Relaxed structures: P-4m2 Ga2AsP(112) [zincblende (110)] on P-43m Cu3TaS4(110)

1 cell of Ga2AsP(112) on 1 of Cu3TaS4(110), with [1-10] along [001]; the film is strained by −1.5% and −1.8% in the plane and +1.0% along its normal. The learned potential PET-MAD placed the film on the substrate, for up to three pairs of terminations. DFT then relaxed up to 6 Å on each side of the interface, with the rest of the substrate held and the rest of the film rigid, and the same atoms of each slab alone.

The strained slab of P-4m2 Ga2AsP(112) [zincblende (110)] alone (12 As, 24 Ga and 12 P atoms), relaxed in r2SCAN+rVV10:
48
Lattice="5.4481 0 0 0 7.7047 0 0 0 35.84" pbc="T T F"
As 1.483 1.408 6.726
P 1.536 5.339 6.845
Ga 2.623 3.39 7.425
Ga 2.732 7.212 7.466
Ga 0.395 1.407 8.947
Ga 0.346 5.339 8.895
As 4.418 3.36 9.01
P 4.428 7.239 9.048
P 1.685 1.451 10.964
Ga 3.08 3.341 11.044
As 1.664 5.289 10.966
Ga 3.053 7.253 10.98
Ga 0.356 1.468 12.927
P 4.431 3.371 12.97
Ga 0.358 5.274 13.011
As 4.412 7.224 12.969
Ga 3.08 3.385 14.908
As 1.688 1.435 14.95
P 1.707 5.288 14.951
Ga 3.082 7.19 14.992
As 4.412 3.352 16.931
Ga 0.356 5.301 16.889
P 4.431 7.204 16.932
Ga 0.358 1.402 16.974
P 1.707 1.416 18.913
As 1.688 5.268 18.912
Ga 3.08 7.217 18.87
Ga 3.082 3.318 18.955
Ga 0.356 1.429 20.851
P 4.431 3.332 20.894
Ga 0.358 5.235 20.936
As 4.412 7.184 20.893
Ga 3.08 3.345 22.832
As 1.688 1.396 22.874
P 1.707 5.248 22.875
Ga 3.082 7.151 22.917
Ga 0.35 5.272 24.802
Ga 0.323 1.363 24.859
As 4.386 3.325 24.864
P 4.404 7.164 24.875
P 1.7 1.374 26.787
As 1.698 5.248 26.826
Ga 3.067 3.271 26.932
Ga 3.106 7.204 26.895
Ga 0.003 1.401 28.377
Ga 5.36 5.214 28.416
P 4.256 3.275 28.983
As 4.216 7.196 29.107
